Relaxed structures: Pm-3m TmMg(111) on Pm-3m CoAl(111)

4 cells of TmMg(111) on 7 of CoAl(111), with [1-10] along [2-31]; the film is strained by −0.3% and −0.3% in the plane and +0.2% along its normal. The learned potential PET-MAD placed the film on the substrate, for up to three pairs of terminations. DFT then relaxed up to 6 Å on each side of the interface, with the rest of the substrate held and the rest of the film rigid, and the same atoms of each slab alone.

The interface (56 Al, 56 Co, 24 Mg and 24 Tm atoms), relaxed in r2SCAN+rVV10:
160
Lattice="-1.9916 10.3485 0 -7.9663 -6.899 0 0 0 38.4" pbc="T T F"
Al -5.976 -3.45 6.536
Al -7.967 0 6.536
Al -3.984 0 6.536
Al -0.001 -0.001 6.536
Al -5.976 3.449 6.536
Al -1.992 3.449 6.536
Al -3.984 6.899 6.536
Co -7.966 -4.601 7.374
Co -5.975 -1.151 7.374
Co -1.992 -1.151 7.374
Co -7.966 2.298 7.374
Co -3.983 2.298 7.374
Co -5.975 5.748 7.374
Co -1.992 5.748 7.374
Al -7.967 -2.299 8.042
Al -3.984 -2.299 8.042
Al -5.976 1.15 8.042
Al -1.993 1.15 8.042
Al -7.967 4.6 8.042
Al -3.984 4.6 8.042
Al -1.993 8.049 8.042
Co -5.974 -3.449 8.971
Co -7.966 0.001 8.971
Co -3.983 0.001 8.971
Co 0 0.001 8.971
Co -5.974 3.45 8.971
Co -1.991 3.45 8.971
Co -3.983 6.9 8.971
Al -7.967 -4.599 9.738
Al -5.975 -1.149 9.738
Al -1.992 -1.149 9.738
Al -7.967 2.3 9.738
Al -3.983 2.3 9.738
Al -5.975 5.749 9.738
Al -1.992 5.75 9.738
Co -7.966 -2.3 10.557
Co -3.983 -2.3 10.557
Co -5.975 1.15 10.557
Co -1.992 1.15 10.557
Co -7.966 4.599 10.557
Co -3.983 4.599 10.557
Co -1.992 8.049 10.557
Al -5.976 -3.45 11.363
Al -7.967 0 11.363
Al -3.984 0 11.363
Al -0.001 0 11.363
Al -5.976 3.449 11.363
Al -1.992 3.449 11.363
Al -3.984 6.899 11.363
Co -7.966 -4.599 12.167
Co -5.975 -1.15 12.167
Co -1.992 -1.15 12.167
Co -7.966 2.3 12.167
Co -3.983 2.3 12.167
Co -5.975 5.749 12.167
Co -1.992 5.749 12.167
Al -7.966 -2.3 12.98
Al -3.983 -2.3 12.98
Al -5.975 1.15 12.98
Al -1.992 1.15 12.98
Al -7.966 4.599 12.98
Al -3.983 4.599 12.98
Al -1.992 8.049 12.98
Co -5.978 -3.45 13.779
Co -7.966 -0.001 13.803
Co -3.983 -0.002 13.803
Co 0 0.001 13.802
Co -5.974 3.446 13.778
Co -1.994 3.448 13.802
Co -3.982 6.9 13.78
Al -7.973 -4.598 14.631
Al -5.978 -1.147 14.619
Al -1.986 -1.147 14.632
Al -7.969 2.293 14.619
Al -3.984 2.292 14.633
Al -5.975 5.748 14.611
Al -1.987 5.748 14.619
Co -7.976 -2.296 15.427
Co -3.984 -2.297 15.405
Co -5.976 1.136 15.43
Co -1.994 1.148 15.372
Co -7.971 4.595 15.404
Co -3.98 4.595 15.405
Co -1.982 8.051 15.428
Al -5.978 -3.452 16.165
Al -5.976 3.444 16.162
Al -3.982 6.898 16.167
Al -7.968 -0.003 16.27
Al -3.993 -0.006 16.285
Al -9.95 3.441 16.279
Al -1.992 3.457 16.281
Co -7.96 -4.59 17.069
Co -5.997 -1.177 17.055
Co -1.983 -1.165 17.069
Co -7.935 2.289 17.056
Co -4.001 2.296 17.076
Co -5.975 5.745 17.057
Co -2.001 5.776 17.055
Al -1.994 1.147 17.707
Al -3.977 -2.252 17.859
Al -8.015 4.578 17.861
Al -3.943 4.57 17.862
Al -8.039 -2.322 17.972
Al -5.926 1.091 17.976
Al -1.974 8.118 17.979
Co -5.948 -3.489 18.464
Co -5.959 3.487 18.458
Co -4.027 6.896 18.468
Co -7.971 -0.002 18.672
Co -0.139 0.022 18.783
Co -3.898 0.108 18.802
Co -1.943 3.316 18.787
Tm -5.934 -1.486 19.833
Tm -7.698 2.502 19.836
Tm -2.291 5.862 19.837
Tm -5.961 5.737 19.966
Mg -4.187 3.058 20.222
Mg -7.16 -4.818 20.254
Mg -2.59 -1.729 20.252
Tm -1.961 1.146 20.432
Mg -7.953 -0.012 21.372
Tm -4.789 0.501 21.964
Tm -1.122 3.888 21.987
Tm -2.046 9.31 21.969
Mg -5.992 -2.347 23.024
Mg -6.963 2.786 23.039
Mg -3.009 6.313 23.031
Mg -1.987 1.105 23.391
Tm -6.968 -5.226 24.036
Tm -3.997 3.403 24.048
Tm -2.998 -1.751 24.066
Tm -7.976 -0.049 24.255
Mg -4.991 0.519 25.21
Mg -1.008 3.969 25.21
Mg -5.987 5.694 25.21
Mg -2.003 9.143 25.21
Tm -5.987 -2.355 26.291
Tm -2.003 1.094 26.291
Tm -6.982 2.819 26.291
Tm -2.999 6.269 26.291
Mg -6.98 -5.23 27.344
Mg -2.997 -1.78 27.344
Mg -7.975 -0.055 27.344
Mg -3.992 3.394 27.344
Tm -4.993 0.518 28.515
Tm -1.01 3.968 28.515
Tm -5.988 5.692 28.515
Tm -2.005 9.142 28.515
Mg -5.989 -2.358 29.736
Mg -2.005 1.092 29.736
Mg -6.984 2.817 29.736
Mg -3.001 6.266 29.736
Tm -6.987 -5.234 30.544
Tm -3.004 -1.785 30.544
Tm -7.982 -0.06 30.544
Tm -3.999 3.389 30.544
Mg -4.996 0.515 31.587
Mg -1.012 3.965 31.587
Mg -5.991 5.689 31.587
Mg -2.008 9.139 31.587

The strained slab of Pm-3m TmMg(111) alone (24 Mg and 24 Tm atoms), relaxed in r2SCAN+rVV10:
48
Lattice="-1.9916 10.3485 0 -7.9663 -6.899 0 0 0 25.6" pbc="T T F"
Tm -5.946 -2.308 7.056
Tm -1.953 1.14 7.057
Tm -6.935 2.858 7.057
Tm -2.942 6.311 7.056
Mg -6.937 -5.202 8.022
Mg -2.957 -1.754 8.018
Mg -7.934 -0.026 8.033
Mg -3.952 3.423 8.02
Tm -4.945 0.546 9.047
Tm -0.967 3.992 9.049
Tm -5.945 5.717 9.046
Tm -1.964 9.171 9.047
Mg -5.947 -2.334 10.201
Mg -1.964 1.114 10.204
Mg -6.944 2.837 10.202
Mg -2.959 6.29 10.2
Tm -6.952 -5.232 11.264
Tm -2.969 -1.785 11.265
Tm -7.948 -0.06 11.268
Tm -3.965 3.391 11.264
Mg -4.965 0.506 12.33
Mg -0.982 3.955 12.33
Mg -5.961 5.68 12.33
Mg -1.978 9.129 12.33
Tm -5.961 -2.369 13.41
Tm -1.978 1.081 13.41
Tm -6.957 2.805 13.41
Tm -2.973 6.255 13.41
Mg -6.954 -5.243 14.464
Mg -2.971 -1.794 14.464
Mg -7.95 -0.069 14.464
Mg -3.967 3.381 14.464
Tm -4.967 0.504 15.634
Tm -0.984 3.954 15.634
Tm -5.963 5.679 15.634
Tm -1.98 9.128 15.634
Mg -5.963 -2.371 16.856
Mg -1.98 1.078 16.856
Mg -6.959 2.803 16.856
Mg -2.976 6.252 16.856
Tm -6.961 -5.248 17.663
Tm -2.978 -1.799 17.663
Tm -7.957 -0.074 17.663
Tm -3.974 3.376 17.663
Mg -4.97 0.502 18.707
Mg -0.987 3.951 18.707
Mg -5.966 5.676 18.707
Mg -1.983 9.125 18.707

The interface (56 Al, 56 Co, 24 Mg and 24 Tm atoms), relaxed in r2SCAN+rVV10:
160
Lattice="-1.9916 10.3485 0 -7.9663 -6.899 0 0 0 38.4" pbc="T T F"
Al -5.976 -3.45 6.659
Al -7.967 0 6.659
Al -3.984 0 6.659
Al -0.001 -0.001 6.659
Al -5.976 3.449 6.659
Al -1.992 3.449 6.659
Al -3.984 6.899 6.659
Co -7.966 -4.601 7.497
Co -5.975 -1.151 7.497
Co -1.992 -1.151 7.497
Co -7.966 2.298 7.497
Co -3.983 2.298 7.497
Co -5.975 5.748 7.497
Co -1.992 5.748 7.497
Al -7.967 -2.299 8.165
Al -3.984 -2.299 8.165
Al -5.976 1.15 8.165
Al -1.993 1.15 8.165
Al -7.967 4.6 8.165
Al -3.984 4.6 8.165
Al -1.993 8.049 8.165
Co -5.974 -3.449 9.094
Co -7.966 0.001 9.094
Co -3.983 0.001 9.094
Co 0 0.001 9.094
Co -5.974 3.45 9.094
Co -1.991 3.45 9.094
Co -3.983 6.9 9.094
Al -7.967 -4.599 9.861
Al -5.975 -1.149 9.861
Al -1.992 -1.149 9.861
Al -7.967 2.3 9.861
Al -3.983 2.3 9.861
Al -5.975 5.749 9.861
Al -1.992 5.75 9.861
Co -7.966 -2.3 10.681
Co -3.983 -2.3 10.681
Co -5.975 1.15 10.681
Co -1.992 1.15 10.681
Co -7.966 4.599 10.681
Co -3.983 4.599 10.681
Co -1.992 8.049 10.681
Al -5.976 -3.45 11.486
Al -7.967 0 11.486
Al -3.984 0 11.486
Al -0.001 0 11.486
Al -5.976 3.449 11.486
Al -1.992 3.449 11.486
Al -3.984 6.899 11.486
Co -7.966 -4.599 12.29
Co -5.975 -1.15 12.29
Co -1.992 -1.15 12.29
Co -7.966 2.3 12.29
Co -3.983 2.3 12.29
Co -5.975 5.749 12.29
Co -1.992 5.749 12.29
Al -7.966 -2.3 13.103
Al -3.983 -2.3 13.103
Al -5.975 1.15 13.103
Al -1.992 1.15 13.103
Al -7.966 4.599 13.103
Al -3.983 4.599 13.103
Al -1.992 8.049 13.103
Co -5.969 -3.452 13.924
Co -7.962 -0.002 13.885
Co -3.978 -0.001 13.926
Co -9.956 3.446 13.915
Co -1.99 3.443 13.911
Co -5.969 3.451 13.926
Co -3.985 6.896 13.92
Al -7.958 -4.608 14.736
Al -5.962 -1.155 14.744
Al -1.988 -1.154 14.744
Al -7.953 2.305 14.736
Al -3.977 2.298 14.748
Al -1.994 5.74 14.737
Al -5.972 5.747 14.759
Co -7.955 -2.318 15.523
Co -3.976 -2.299 15.537
Co -1.986 1.136 15.537
Co -5.95 1.155 15.542
Co -7.959 4.595 15.531
Co -3.982 4.591 15.537
Co -1.989 8.047 15.52
Al -7.959 -0.008 16.235
Al -1.982 3.444 16.345
Al -5.966 -3.45 16.405
Al -3.978 -0.006 16.404
Al -9.941 3.433 16.369
Al -5.957 3.451 16.414
Al -3.972 6.887 16.377
Co -7.963 -4.621 17.143
Co -7.933 2.275 17.145
Co -1.978 -1.163 17.184
Co -5.983 -1.137 17.177
Co -3.951 2.301 17.193
Co -1.974 5.737 17.152
Co -5.962 5.754 17.184
Al -7.938 -2.365 18.004
Al -4.017 -2.297 17.978
Al -1.983 1.112 18
Al -5.891 1.189 18.047
Al -7.936 4.602 17.973
Al -3.985 4.608 18.029
Al -2.005 8.025 17.988
Co -7.932 -0.04 18.477
Co -2.019 3.495 18.696
Co -9.835 3.419 18.761
Co -4.068 6.883 18.785
Co -5.96 -3.522 18.891
Co -3.988 -0.077 18.872
Co -5.964 3.584 18.91
Mg -8.182 -4.677 19.729
Mg -7.81 2.071 19.719
Mg -1.897 5.902 19.821
Tm -1.748 -1.094 20.042
Tm -6.407 -0.985 20.131
Tm -3.767 2.237 20.086
Mg -3.938 -2.908 20.558
Tm -7.662 4.837 20.867
Mg -4.553 5.016 20.88
Mg -8.646 -2.961 21.806
Mg -4.145 -0.129 21.962
Mg -9.236 1.92 22.015
Tm -6.165 2.522 22.777
Tm -1.162 0.91 22.861
Tm -2.53 6.092 23.016
Tm -5.587 -2.851 23.069
Mg -7.385 -0.34 23.717
Mg -2.44 -1.945 23.767
Mg -3.279 3.063 23.823
Mg -8.281 4.635 24.072
Tm -8.372 -3.251 25.005
Tm -4.389 0.199 25.005
Tm -9.368 1.924 25.005
Tm -5.385 5.373 25.005
Mg -5.385 -2.676 26.086
Mg -1.401 0.774 26.086
Mg -6.38 2.498 26.086
Mg -2.397 5.948 26.086
Tm -7.38 -0.377 27.183
Tm -3.397 3.072 27.183
Tm -8.375 4.797 27.183
Tm -4.392 8.247 27.183
Mg -8.373 -3.25 28.303
Mg -4.39 0.199 28.303
Mg -9.369 1.924 28.303
Mg -5.386 5.373 28.303
Tm -5.386 -2.678 29.442
Tm -1.403 0.772 29.442
Tm -6.382 2.496 29.442
Tm -2.399 5.946 29.442
Mg -7.375 -0.377 30.46
Mg -3.392 3.073 30.46
Mg -8.371 4.798 30.46
Mg -4.388 8.247 30.46
Tm -8.376 -3.254 31.507
Tm -4.393 0.195 31.507
Tm -9.372 1.92 31.507
Tm -5.388 5.37 31.507

The strained slab of Pm-3m TmMg(111) alone (24 Mg and 24 Tm atoms), relaxed in r2SCAN+rVV10:
48
Lattice="-1.9916 10.3485 0 -7.9663 -6.899 0 0 0 25.92" pbc="T T F"
Mg -8.969 1.773 6.778
Mg -1.84 5.734 7.443
Mg -0.878 0.715 7.453
Mg -4.92 -2.827 7.568
Tm -6.875 -0.238 8.526
Tm -7.773 4.411 8.522
Tm -3.78 8.127 8.526
Tm -3.113 2.896 8.591
Mg -7.872 -3.399 9.024
Mg -3.846 -0.053 9.463
Mg -4.885 5.344 9.463
Mg -8.941 1.764 9.734
Tm -4.993 -2.832 10.556
Tm -0.913 0.741 10.559
Tm -5.867 2.357 10.641
Tm -1.86 5.699 10.552
Mg -6.906 -0.5 11.724
Mg -7.89 4.613 11.729
Mg -3.893 8.097 11.668
Mg -2.923 2.915 11.778
Tm -7.892 -3.409 12.764
Tm -3.909 0.041 12.764
Tm -8.888 1.766 12.764
Tm -4.905 5.215 12.764
Mg -4.905 -2.834 13.845
Mg -0.921 0.616 13.845
Mg -5.9 2.341 13.845
Mg -1.917 5.79 13.845
Tm -6.9 -0.535 14.941
Tm -2.917 2.915 14.941
Tm -7.895 4.639 14.941
Tm -3.912 8.089 14.941
Mg -7.893 -3.408 16.062
Mg -3.91 0.041 16.062
Mg -8.889 1.766 16.062
Mg -4.906 5.215 16.062
Tm -4.906 -2.836 17.201
Tm -0.923 0.614 17.201
Tm -5.902 2.339 17.201
Tm -1.919 5.788 17.201
Mg -6.895 -0.535 18.218
Mg -2.912 2.915 18.218
Mg -7.891 4.64 18.218
Mg -3.908 8.089 18.218
Tm -7.896 -3.412 19.265
Tm -3.913 0.038 19.265
Tm -8.892 1.762 19.265
Tm -4.908 5.212 19.265

The interface (56 Al, 56 Co, 24 Mg and 24 Tm atoms), relaxed in r2SCAN+rVV10:
160
Lattice="-1.9916 10.3485 0 -7.9663 -6.899 0 0 0 38.4" pbc="T T F"
Co -7.967 -2.3 6.563
Co -3.984 -2.3 6.563
Co -5.975 1.15 6.563
Co -1.992 1.15 6.563
Co -7.967 4.599 6.563
Co -3.984 4.599 6.563
Co -1.992 8.049 6.563
Al -5.975 -3.449 7.173
Al -7.967 0 7.173
Al -3.983 0 7.173
Al 0 0 7.173
Al -5.975 3.45 7.173
Al -1.992 3.45 7.173
Al -3.983 6.899 7.173
Co -7.966 -4.599 8.014
Co -5.974 -1.15 8.014
Co -1.991 -1.15 8.014
Co -7.966 2.3 8.014
Co -3.982 2.3 8.014
Co -5.974 5.749 8.014
Co -1.991 5.749 8.014
Al -7.967 -2.3 8.843
Al -3.983 -2.3 8.843
Al -5.975 1.15 8.843
Al -1.992 1.15 8.843
Al -7.967 4.599 8.843
Al -3.983 4.599 8.843
Al -1.992 8.049 8.843
Co -5.974 -3.449 9.671
Co -7.966 0 9.671
Co -3.983 0 9.671
Co 0 0 9.671
Co -5.974 3.45 9.671
Co -1.991 3.45 9.671
Co -3.983 6.899 9.671
Al -7.967 -4.599 10.437
Al -5.975 -1.15 10.437
Al -1.992 -1.15 10.437
Al -7.967 2.3 10.437
Al -3.983 2.3 10.437
Al -5.975 5.749 10.437
Al -1.992 5.749 10.437
Co -7.966 -2.3 11.273
Co -3.983 -2.3 11.273
Co -5.974 1.15 11.273
Co -1.991 1.15 11.273
Co -7.966 4.6 11.273
Co -3.983 4.599 11.273
Co -1.991 8.049 11.273
Al -5.975 -3.449 12.071
Al -7.966 0 12.071
Al -3.983 0 12.071
Al 0 0 12.071
Al -5.975 3.45 12.071
Al -1.992 3.45 12.071
Al -3.983 6.899 12.071
Co -7.966 -4.599 12.884
Co -5.975 -1.15 12.884
Co -1.992 -1.15 12.884
Co -7.966 2.3 12.884
Co -3.983 2.3 12.884
Co -5.975 5.749 12.884
Co -1.992 5.749 12.884
Al -7.966 -2.301 13.719
Al -3.986 -2.301 13.704
Al -5.973 1.143 13.681
Al -1.991 1.15 13.703
Al -7.971 4.601 13.695
Al -3.978 4.599 13.696
Al -1.989 8.045 13.705
Co -5.981 -3.451 14.52
Co -7.961 -0.007 14.518
Co -3.981 -0.005 14.501
Co -0.004 -0.001 14.505
Co -5.972 3.447 14.488
Co -1.992 3.449 14.522
Co -3.979 6.895 14.502
Al -1.988 -1.157 15.335
Al -7.968 2.293 15.313
Al -3.975 2.298 15.34
Al -5.983 5.748 15.319
Al -1.978 5.746 15.346
Al -7.974 -4.593 15.352
Al -5.979 -1.168 15.364
Co -3.982 -2.317 16.122
Co -5.968 1.137 16.054
Co -1.993 1.147 16.124
Co -7.986 4.594 16.095
Co -3.978 4.603 16.104
Co -1.979 8.044 16.13
Co -7.97 -2.306 16.172
Al -5.971 3.463 16.939
Al -3.991 -0.027 16.962
Al -0.002 0.003 17.002
Al -3.947 6.89 16.971
Al -6.003 -3.441 17.051
Al -7.96 -0.029 17.055
Al -1.995 3.451 17.057
Co -7.931 2.284 17.68
Co -6.047 5.741 17.694
Co -7.987 -4.61 17.786
Co -5.962 -1.167 17.832
Co -1.969 -1.178 17.757
Co -3.962 2.337 17.774
Co -1.992 5.745 17.772
Al -5.96 1.227 18.352
Al -3.753 -2.441 18.533
Al -2.062 1.009 18.517
Al -7.975 4.51 18.472
Al -4.099 4.724 18.485
Al -1.918 8.173 18.564
Al -8.035 -2.335 18.705
Mg -4.465 -0.281 19.849
Mg -5.98 3.394 20.071
Tm -5.72 -3.5 20.248
Mg -2.496 6.16 20.249
Mg -8.011 -5.425 20.258
Tm -2.527 3.197 20.31
Tm -7.58 0.169 20.422
Tm -1.809 -1.241 20.873
Mg -8.704 2.912 21.929
Mg -4.904 6.043 21.914
Mg -8.095 -2.469 22.083
Mg -4.136 1.162 22.187
Tm -4.795 -1.757 23.024
Tm -1.045 1.469 23.182
Tm -1.984 6.996 23.173
Tm -5.932 3.396 23.321
Mg -5.979 -4.631 23.888
Mg -2.9 3.975 23.927
Mg -6.893 0.466 24.009
Mg -1.99 -1.245 24.266
Tm -7.932 -2.382 25.245
Tm -3.949 1.067 25.245
Tm -8.928 2.792 25.245
Tm -4.945 6.242 25.245
Mg -4.945 -1.807 26.325
Mg -0.962 1.642 26.325
Mg -5.941 3.367 26.325
Mg -1.957 6.817 26.325
Tm -5.944 -4.683 27.422
Tm -1.961 -1.233 27.422
Tm -6.94 0.491 27.422
Tm -2.957 3.941 27.422
Mg -7.933 -2.382 28.543
Mg -3.95 1.068 28.543
Mg -8.929 2.793 28.543
Mg -4.946 6.242 28.543
Tm -4.946 -1.809 29.681
Tm -0.963 1.64 29.681
Tm -5.942 3.365 29.681
Tm -1.959 6.815 29.681
Mg -5.94 -4.682 30.699
Mg -1.956 -1.233 30.699
Mg -6.935 0.492 30.699
Mg -2.952 3.942 30.699
Tm -7.936 -2.385 31.746
Tm -3.953 1.064 31.746
Tm -8.932 2.789 31.746
Tm -4.949 6.238 31.746
